Relaxed structures: P63/mmc WS2(0001) on P-3m1 Ge2Sb2Te5(0001)

7 cells of WS2(0001) on 4 of Ge2Sb2Te5(0001), with [1-540] along [11-20]; the film is strained by +1.3% and +1.3% in the plane and −0.1% along its normal. The learned potential PET-MAD placed the film on the substrate, for up to three pairs of terminations. DFT then relaxed up to 6 Å on each side of the interface, with the rest of the substrate held and the rest of the film rigid, and the same atoms of each slab alone.

The interface (16 Ge, 56 S, 16 Sb, 40 Te and 28 W atoms), relaxed in r2SCAN+rVV10:
156
Lattice="8.4865 0 0 -4.2433 7.3495 0 0 0 71.68" pbc="T T F"
Te 2.125 1.227 7.581
Te 6.368 1.227 7.581
Te 0.003 4.902 7.581
Te 4.247 4.902 7.581
Sb 0.006 0.004 9.287
Sb 4.249 0.004 9.287
Sb -2.116 3.679 9.287
Sb 2.127 3.679 9.287
Te 0.002 2.452 11.303
Te 4.245 2.452 11.303
Te -2.12 6.127 11.303
Te 2.124 6.127 11.303
Ge 2.122 1.225 12.962
Ge 6.365 1.225 12.962
Ge 0 4.9 12.962
Ge 4.243 4.9 12.962
Te 0 0 14.681
Te 4.243 0 14.681
Te -2.122 3.675 14.681
Te 2.122 3.675 14.681
Ge 0 2.45 16.4
Ge 4.243 2.45 16.4
Ge -2.122 6.125 16.4
Ge 2.122 6.125 16.4
Te 2.122 1.225 18.059
Te 6.365 1.225 18.059
Te 0 4.9 18.059
Te 4.243 4.9 18.059
Sb 0 0 20.088
Sb 4.243 0 20.088
Sb -2.122 3.675 20.088
Sb 2.122 3.675 20.088
Te 0 2.45 21.791
Te 4.243 2.45 21.791
Te -2.122 6.125 21.791
Te 2.122 6.125 21.791
Te 2.122 1.225 24.902
Te 6.365 1.225 24.902
Te 0 4.9 24.902
Te 4.243 4.9 24.902
Sb 0 0 26.604
Sb 4.243 0 26.604
Sb -2.122 3.675 26.604
Sb 2.122 3.675 26.604
Te 0 2.45 28.634
Te 4.243 2.45 28.634
Te -2.122 6.125 28.634
Te 2.122 6.125 28.634
Ge 2.122 1.225 30.293
Ge 6.365 1.225 30.293
Ge 0 4.9 30.293
Ge 4.243 4.9 30.293
Te 0 0 32.011
Te 4.243 0 32.011
Te -2.122 3.675 32.011
Te 2.122 3.675 32.011
Ge 0 2.45 33.73
Ge 4.243 2.45 33.73
Ge -2.122 6.125 33.73
Ge 2.122 6.125 33.73
Te 2.136 1.218 35.403
Te 6.386 1.203 35.401
Te 0.025 4.886 35.401
Te 4.274 4.89 35.402
Sb 4.231 0.009 37.402
Sb 8.469 0.009 37.407
Sb 2.107 3.683 37.403
Sb 6.347 3.682 37.394
Te 4.271 2.437 39.115
Te 0.041 2.452 39.105
Te -2.099 6.083 39.098
Te 2.118 6.123 39.109
S 4.939 0.573 42.516
S -0.522 1.616 42.533
S 2.508 2.675 42.518
S 5.547 3.73 42.517
S 0.088 4.777 42.514
S 3.13 5.824 42.532
S -2.34 6.885 42.538
W 6.754 0.223 44.078
W 1.298 1.279 44.082
W 4.331 2.327 44.066
W -1.124 3.375 44.07
W 1.907 4.426 44.07
W 4.941 5.476 44.081
W -0.518 6.527 44.072
S 4.934 0.578 45.62
S -0.522 1.627 45.628
S 2.517 2.68 45.622
S 5.546 3.721 45.621
S 0.089 4.776 45.619
S 3.12 5.822 45.627
S -2.333 6.877 45.63
S 6.762 0.223 48.729
S 1.307 1.273 48.729
S 4.338 2.323 48.729
S -1.118 3.373 48.729
S 1.913 4.423 48.729
S 4.944 5.473 48.729
S -0.512 6.522 48.729
W 4.943 0.573 50.281
W -0.512 1.623 50.281
W 2.519 2.673 50.281
W 5.55 3.723 50.281
W 0.094 4.773 50.281
W 3.125 5.823 50.281
W -2.331 6.873 50.281
S 6.762 0.222 51.832
S 1.306 1.272 51.832
S 4.337 2.322 51.832
S -1.118 3.372 51.832
S 1.913 4.422 51.832
S 4.944 5.472 51.832
S -0.512 6.522 51.832
S 4.924 0.58 54.922
S -0.532 1.63 54.922
S 2.499 2.68 54.922
S 5.53 3.73 54.922
S 0.075 4.78 54.922
S 3.106 5.83 54.922
S -2.35 6.88 54.922
W 6.743 0.23 56.473
W 1.288 1.28 56.473
W 4.318 2.33 56.473
W -1.137 3.38 56.473
W 1.894 4.429 56.473
W 4.925 5.479 56.473
W -0.531 6.529 56.473
S 4.924 0.579 58.024
S -0.531 1.629 58.024
S 2.499 2.679 58.024
S 5.53 3.729 58.024
S 0.075 4.779 58.024
S 3.106 5.829 58.024
S -2.35 6.879 58.024
S 6.744 0.23 61.076
S 1.289 1.28 61.076
S 4.32 2.329 61.076
S -1.136 3.379 61.076
S 1.895 4.429 61.076
S 4.926 5.479 61.076
S -0.53 6.529 61.076
W 4.925 0.579 62.627
W -0.531 1.629 62.627
W 2.5 2.678 62.627
W 5.531 3.728 62.627
W 0.075 4.778 62.627
W 3.106 5.828 62.627
W -2.349 6.878 62.627
S 6.745 0.229 64.178
S 1.29 1.278 64.178
S 4.321 2.328 64.178
S -1.135 3.378 64.178
S 1.896 4.428 64.178
S 4.927 5.478 64.178
S -0.529 6.528 64.178

The strained slab of P63/mmc WS2(0001) alone (56 S and 28 W atoms), relaxed in r2SCAN+rVV10:
84
Lattice="8.4865 0 0 -4.2433 7.3495 0 0 0 35.84" pbc="T T F"
S 4.943 0.573 7.121
S -0.513 1.623 7.121
S 2.519 2.673 7.12
S 5.55 3.723 7.121
S 0.094 4.772 7.121
S 3.126 5.822 7.121
S -2.331 6.873 7.121
W 6.761 0.223 8.672
W 1.306 1.273 8.672
W 4.337 2.323 8.672
W -1.119 3.373 8.672
W 1.912 4.423 8.672
W 4.943 5.473 8.672
W -0.513 6.523 8.672
S 4.942 0.574 10.223
S -0.514 1.623 10.223
S 2.517 2.674 10.223
S 5.549 3.724 10.223
S 0.093 4.774 10.223
S 3.124 5.824 10.223
S -2.332 6.874 10.223
S 6.761 0.22 13.271
S 1.306 1.27 13.271
S 4.337 2.32 13.271
S -1.119 3.37 13.271
S 1.912 4.42 13.271
S 4.943 5.47 13.271
S -0.513 6.52 13.271
W 4.942 0.571 14.822
W -0.513 1.62 14.822
W 2.518 2.67 14.822
W 5.549 3.72 14.822
W 0.093 4.77 14.822
W 3.124 5.82 14.822
W -2.332 6.87 14.822
S 6.761 0.22 16.374
S 1.305 1.27 16.374
S 4.336 2.32 16.374
S -1.119 3.37 16.374
S 1.912 4.42 16.374
S 4.943 5.47 16.374
S -0.513 6.519 16.374
S 4.923 0.578 19.464
S -0.533 1.628 19.464
S 2.498 2.678 19.464
S 5.529 3.728 19.464
S 0.074 4.777 19.464
S 3.104 5.827 19.464
S -2.351 6.877 19.464
W 6.742 0.227 21.015
W 1.287 1.277 21.015
W 4.317 2.327 21.015
W -1.138 3.377 21.015
W 1.893 4.427 21.015
W 4.924 5.477 21.015
W -0.532 6.527 21.015
S 4.923 0.577 22.566
S -0.532 1.627 22.566
S 2.499 2.676 22.566
S 5.529 3.726 22.566
S 0.074 4.776 22.566
S 3.105 5.826 22.566
S -2.351 6.876 22.566
S 6.743 0.227 25.618
S 1.288 1.277 25.618
S 4.319 2.327 25.618
S -1.137 3.377 25.618
S 1.894 4.427 25.618
S 4.925 5.477 25.618
S -0.531 6.527 25.618
W 4.924 0.576 27.169
W -0.532 1.626 27.169
W 2.499 2.676 27.169
W 5.53 3.726 27.169
W 0.074 4.776 27.169
W 3.105 5.826 27.169
W -2.35 6.876 27.169
S 6.744 0.226 28.72
S 1.289 1.276 28.72
S 4.319 2.326 28.72
S -1.136 3.376 28.72
S 1.895 4.426 28.72
S 4.926 5.476 28.72
S -0.53 6.526 28.72
